Relaxed structures: Pm-3n V3Sn(111) on Fm-3m Cs2ZrCl6(111)

1 cell of V3Sn(111) on 1 of Cs2ZrCl6(111), with [1-10] along [10-1]; the film is strained by +4.7% and +4.7% in the plane and −5.7% along its normal. The learned potential PET-MAD placed the film on the substrate, for up to three pairs of terminations. DFT then relaxed up to 6 Å on each side of the interface, with the rest of the substrate held and the rest of the film rigid, and the same atoms of each slab alone.

The interface (24 Cl, 8 Cs, 9 Sn, 27 V and 4 Zr atoms), relaxed in r2SCAN+rVV10:
72
Lattice="7.2954 0 0 -3.6477 6.318 0 0 0 48" pbc="T T F"
Cl 1.757 1.02 6.838
Cl 5.531 1.021 6.84
Cl 3.645 4.29 6.834
Cs 0.005 4.214 6.888
Zr -0.002 0.004 8.23
Cl -0.002 2.005 9.697
Cl -1.916 5.317 9.692
Cl 1.91 5.316 9.692
Cs 3.65 2.111 9.797
Cs 0 0 12.78
Cl 3.648 0.086 12.84
Cl 1.898 3.116 12.84
Cl 5.397 3.116 12.84
Zr 3.648 2.106 14.269
Cl 1.898 1.096 15.698
Cl 5.397 1.096 15.698
Cl 3.648 4.127 15.698
Cs 0 4.212 15.758
Cs 3.648 2.106 18.737
Cl 0 2.192 18.797
Cl -1.75 5.222 18.797
Cl 1.75 5.222 18.797
Zr 0 4.212 20.226
Cs 0 0 21.715
Cl -1.75 3.202 21.655
Cl 1.75 3.202 21.655
Cl 0 6.232 21.655
Cs 0.004 4.21 24.537
Cl 1.779 0.823 24.913
Cl 5.699 1.122 24.914
Cl 3.48 4.367 24.913
Zr -3.642 6.315 26.513
Cs 3.654 2.103 27.409
Cl 0.32 2.299 27.496
Cl -1.803 4.892 27.494
Cl 1.503 5.435 27.495
V 0.41 1.435 29.711
V -2.595 5.245 29.708
V 2.207 5.942 29.709
Sn 0.007 4.207 30.369
V 2.506 0.496 31.045
V 5.614 1.905 31.044
V 2.839 3.894 31.045
Sn -3.641 6.311 31.952
V 0.993 2.538 32.319
V -1.93 4.185 32.317
V 0.958 5.892 32.321
Sn 3.655 2.099 33.004
V -0.988 1.721 33.719
V 2.656 4.585 33.718
V -1.647 6.309 33.719
Sn 0.007 4.204 34.341
V 4.616 0.434 35.03
V 1.732 2.096 35.032
V 4.617 3.766 35.034
Sn -3.642 6.312 35.703
V -0.971 2.515 36.314
V 1.96 4.202 36.316
V -0.968 5.898 36.314
Sn 3.654 2.097 37.029
V 5.396 0.017 37.769
V 0.977 1.634 37.776
V 4.586 4.648 37.771
Sn 0.004 4.207 38.221
V 2.792 0.419 39.077
V 5.532 2.2 39.079
V 2.624 3.683 39.071
Sn 3.648 6.307 39.847
V 0.991 2.539 40.123
V -1.935 4.173 40.127
V 0.943 5.9 40.127
Sn 3.642 2.103 41.152

The strained slab of Pm-3n V3Sn(111) alone (9 Sn and 27 V atoms), relaxed in r2SCAN+rVV10:
36
Lattice="7.2954 0 0 -3.6477 6.318 0 0 0 25.6" pbc="T T F"
V 0.578 1.417 7.16
V -2.691 5.091 7.16
V 2.125 6.089 7.158
Sn 0.005 4.199 7.37
V 2.486 0.462 8.304
V 5.646 1.897 8.304
V 2.82 3.917 8.303
Sn 3.652 6.304 9.324
V 0.975 2.577 9.511
V -1.885 4.173 9.51
V 0.924 5.85 9.51
Sn 3.653 2.094 10.243
V 6.281 1.74 11.002
V 2.647 4.545 11.005
V -1.616 6.312 11.002
Sn 0.006 4.2 11.601
V 4.615 0.43 12.292
V 1.731 2.092 12.294
V 4.616 3.762 12.296
Sn 3.652 6.308 12.965
V -0.972 2.511 13.576
V 1.959 4.198 13.578
V -0.969 5.894 13.575
Sn 3.653 2.093 14.291
V 5.395 0.013 15.03
V 0.976 1.63 15.037
V 4.585 4.644 15.033
Sn 0.003 4.203 15.483
V 2.791 0.415 16.339
V 5.531 2.196 16.341
V 2.623 3.679 16.333
Sn 3.647 6.303 17.108
V 0.99 2.535 17.384
V -1.936 4.169 17.389
V 0.942 5.896 17.389
Sn 3.641 2.098 18.413

The interface (24 Cl, 8 Cs, 9 Sn, 27 V and 4 Zr atoms), relaxed in r2SCAN+rVV10:
72
Lattice="7.2954 0 0 -3.6477 6.318 0 0 0 48" pbc="T T F"
Cl 1.757 1.02 6.867
Cl 5.531 1.021 6.869
Cs 0.005 4.214 6.917
Cl 3.645 4.29 6.864
Zr -0.002 0.004 8.259
Cl -0.002 2.005 9.726
Cl -1.916 5.317 9.721
Cl 1.91 5.316 9.721
Cs 3.65 2.111 9.826
Cs 0 0 12.809
Cl 3.648 0.086 12.87
Cl 1.898 3.116 12.87
Cl 5.397 3.116 12.87
Zr 3.648 2.106 14.299
Cl 1.898 1.096 15.727
Cl 5.397 1.096 15.727
Cl 3.648 4.127 15.727
Cs 0 4.212 15.788
Cs 3.648 2.106 18.766
Cl 0 2.192 18.826
Cl -1.75 5.222 18.826
Cl 1.75 5.222 18.826
Zr 0 4.212 20.255
Cs 0 0 21.744
Cl -1.75 3.202 21.684
Cl 1.75 3.202 21.684
Cl 0 6.232 21.684
Cs -0.032 4.362 24.586
Cl 1.817 1.041 24.866
Cl 5.495 1.098 24.889
Cl 3.576 4.477 25.043
Zr 0.005 0.264 26.365
Cl 0.103 2.533 27.361
Cs 3.643 2.373 27.666
Cl -2.059 5.609 28.096
Cl 1.995 5.934 28.158
Sn -0.354 2.934 30.214
V 2.428 6.18 30.608
V -2.404 5.272 30.683
V 2.469 3.442 30.955
Sn 3.356 0.785 31.187
V 0.588 1.096 31.912
V 4.922 3.016 31.951
V 0.74 4.612 32.004
Sn 3.328 5.05 32.893
V 5.178 0.819 33.285
V 2.389 2.446 33.258
V -1.251 5.499 33.293
Sn -0.323 2.898 33.925
V 0.676 0.428 34.697
V 4.335 3.309 34.682
V 1.327 5.026 34.706
Sn 3.327 0.818 35.344
V 6.015 1.256 36.016
V 1.601 2.923 36.014
V -1.285 4.59 36.019
Sn 3.324 5.028 36.688
V 1.292 0.818 37.271
V 4.346 2.579 37.269
V 0.696 5.37 37.267
Sn -0.32 2.921 38.086
V 6.05 0.338 38.787
V 2.379 3.407 38.782
V -2.094 5.016 38.782
Sn 3.331 0.814 38.959
V 0.845 1.245 40.016
V 4.94 2.756 40.015
V 0.541 4.759 40.026
Sn 3.327 5.022 40.918
V 4.895 0.603 41.117
V 2.728 2.261 41.119
V -1.268 5.863 41.112

The strained slab of Pm-3n V3Sn(111) alone (9 Sn and 27 V atoms), relaxed in r2SCAN+rVV10:
36
Lattice="7.2954 0 0 -3.6477 6.318 0 0 0 25.6" pbc="T T F"
Sn -0.381 3.15 7.279
V 5.932 0.588 8.184
V 2.33 3.589 8.182
V -2.112 5.275 8.181
Sn 3.263 1.046 8.486
V 0.521 1.454 9.277
V 4.991 3.222 9.278
V 0.64 4.783 9.275
Sn 3.267 5.26 10.093
V 5.18 1.066 10.555
V 2.294 2.696 10.558
V -1.322 5.7 10.56
Sn -0.38 3.154 11.303
V 0.591 0.642 11.989
V 4.255 3.572 11.989
V 1.311 5.25 11.99
Sn 3.27 1.049 12.645
V 5.958 1.487 13.318
V 1.544 3.154 13.316
V -1.342 4.821 13.32
Sn 3.268 5.259 13.989
V 1.235 1.049 14.573
V 4.289 2.81 14.571
V 0.639 5.601 14.569
Sn -0.377 3.152 15.388
V 5.993 0.569 16.089
V 2.322 3.638 16.083
V -2.151 5.247 16.083
Sn 3.274 1.045 16.26
V 0.789 1.476 17.317
V 4.883 2.987 17.317
V 0.484 4.99 17.327
Sn 3.27 5.253 18.219
V 4.838 0.834 18.418
V 2.671 2.492 18.421
V -1.324 6.094 18.414
